Relaxed surfaces of Zn8CrTa15N32 (P1)

Miller indices refer to the conventional cell with roughly a = 8.7 Å, b = 8.7 Å, c = 8.7 Å, alpha = 90.0°, beta = 90.0°, gamma = 90.0°. A slab's termination, or an adsorbate's site, needn't be the most stable one. Unless it was free, the lattice is the bulk crystal's, which may come from another functional.

A (1-11) slab (3 Cr, 96 N, 45 Ta and 24 Zn atoms, net moment 2.2 μB), relaxed in r2SCAN with the first 68 atoms held:
168
Lattice="12.3151 0 0 -6.1453 10.7525 0 0 0 29.9395" pbc="T T F"
Zn 3.034 1.844 11.788
Zn 9.151 1.804 11.823
Zn -0.012 7.192 11.788
Zn 6.157 7.217 11.771
Ta -0.208 10.654 12.424
Ta 8.971 5.221 12.46
Ta 5.884 10.643 12.465
Cr 2.728 5.202 12.55
Zn -0.188 3.476 12.992
Zn 6.041 3.513 13.021
Zn -3.192 8.906 12.987
Zn 2.956 8.904 13.009
N 1.578 4.512 13.525
N 4.348 4.532 13.609
N -1.755 4.557 13.633
N 2.969 6.929 13.616
N -4.844 9.929 13.649
N -0.094 1.582 13.675
N 6.074 1.579 13.696
N 7.703 4.486 13.721
N -3.155 6.954 13.66
N -1.526 9.9 13.689
N 1.323 9.931 13.675
N 4.623 9.864 13.702
N 3.015 1.802 13.82
N -0.064 7.192 13.823
N 6.1 7.178 13.808
N 9.158 1.797 13.876
Ta 1.472 0.811 14.739
Ta -1.628 6.157 14.745
Ta 4.512 6.174 14.654
Ta 7.65 0.779 14.828
Ta 4.561 0.939 14.984
Ta 3.024 3.515 15.027
Ta 1.468 6.429 15.015
Ta 7.599 6.357 14.997
Ta -0.21 8.918 14.984
Ta 5.971 8.937 15.012
Ta 10.69 1.018 15.112
Ta 9.049 3.522 15.115
N 3.016 5.377 15.933
N 10.629 2.7 16.031
N 9.18 5.39 15.983
N -0.088 10.73 15.999
N 6.11 10.745 15.99
N 2.984 0.131 16.079
N 1.577 2.633 16.081
N 4.431 2.634 16.054
N -0.05 5.533 16.062
N 6.078 5.517 16.067
N -1.542 8 16.113
N 1.34 8.031 16.059
N 4.627 8 16.103
N 7.466 7.992 16.091
N 9.138 0.183 16.161
N 7.726 2.562 16.192
Zn -0.062 3.621 16.786
Zn 6.085 3.596 16.803
Zn -3.213 8.961 16.838
Zn 2.985 9.001 16.803
Ta 5.888 7.058 17.439
Ta 2.752 1.625 17.475
Ta -0.335 7.047 17.48
Cr 8.824 1.606 17.565
Zn 2.904 5.311 18.002
Zn 9.052 5.308 18.024
Zn -0.237 10.632 18.007
Zn 5.991 10.669 18.036
Ta 6.026 3.566 7.554
Cr -3.173 8.911 7.785
N 4.687 2.719 8.449
N -4.504 8.11 8.351
Zn 3.029 1.714 8.507
Zn 9.207 1.778 8.474
N 7.464 2.774 8.497
N 6.077 5.165 8.518
Zn -0.044 7.141 8.474
Zn 6.12 7.127 8.523
N -1.78 8.146 8.513
N -3.15 10.492 8.475
N -1.524 2.762 8.742
N 3.023 10.662 8.725
N 6.076 0.023 8.844
N 0.036 5.294 8.823
N 1.551 8.063 8.827
N 4.538 8.083 8.806
N 12.297 0.002 8.871
N 1.491 2.695 8.899
N 9.18 5.412 8.852
N 3.062 5.344 8.998
Ta -1.47 4.475 9.696
Ta 1.59 9.804 9.705
Ta 4.56 9.853 9.676
Ta -0.14 1.812 9.771
Ta 1.504 4.378 9.826
Ta 7.78 4.483 9.848
Ta 3.071 7.207 9.794
Ta -1.462 9.866 9.841
Ta 6.178 1.712 10.008
Ta -3.024 7.079 10.044
Ta -4.715 9.987 10.077
Ta 4.529 4.622 10.182
N 6.131 3.541 10.926
N -3.132 8.933 10.903
N 4.635 0.819 11.014
N -0.104 3.586 10.976
N 7.746 6.182 11.026
N 3.007 8.99 10.955
N 1.416 0.803 11.114
N 10.84 0.835 11.123
N 7.469 0.852 11.114
N 9.077 3.708 11.08
N -1.699 6.247 11.09
N 4.598 6.245 11.063
N -0.161 9.088 11.082
N 6.162 9.106 11.094
N 3.072 3.782 11.286
N 1.788 6.168 11.382
N 7.715 0.824 18.586
N 4.283 0.957 18.635
N 9.075 3.336 18.608
N 10.473 0.882 18.716
N 2.809 3.394 18.69
N -1.56 6.188 18.733
N 4.487 6.381 18.724
N 7.378 6.358 18.657
N -0.105 8.739 18.692
N 5.902 8.784 18.713
N 1.39 0.997 18.756
N 1.257 6.279 18.771
N -0.164 3.585 18.89
N 6.037 3.566 18.862
N -3.177 8.914 18.904
N 2.894 8.952 18.903
Ta 10.546 2.626 19.655
Ta 1.331 8 19.791
Ta 1.489 2.65 19.904
Ta 4.559 8.004 19.87
Ta 9.103 0.035 19.961
Ta 4.536 2.615 19.993
Ta -0.205 5.417 19.973
Ta 7.61 7.985 20.025
Ta 7.499 2.789 20.103
Ta 5.957 5.316 20.115
Ta -1.747 8.112 20.198
Ta -3.245 10.675 20.152
N 9.114 1.758 20.88
N 4.452 4.4 20.948
N 2.908 1.773 20.962
N 6.043 1.824 20.981
N -0.108 7.12 20.966
N 5.961 7.146 20.965
N -4.757 9.776 20.98
N 7.456 4.425 21.08
N -3.225 7.217 21.079
N -1.762 9.796 21.124
N -0.219 1.9 21.3
N -1.591 4.338 21.26
N 2.878 7.292 21.347
N 1.531 9.746 21.299
N 4.275 9.763 21.31
N 1.177 4.335 21.358
Zn 2.889 5.332 21.39
Zn 9.06 5.363 21.38
Zn -0.155 10.745 21.379
Zn 6.002 10.715 21.386
Ta -0.252 3.479 22.266
Ta 2.883 8.896 22.285
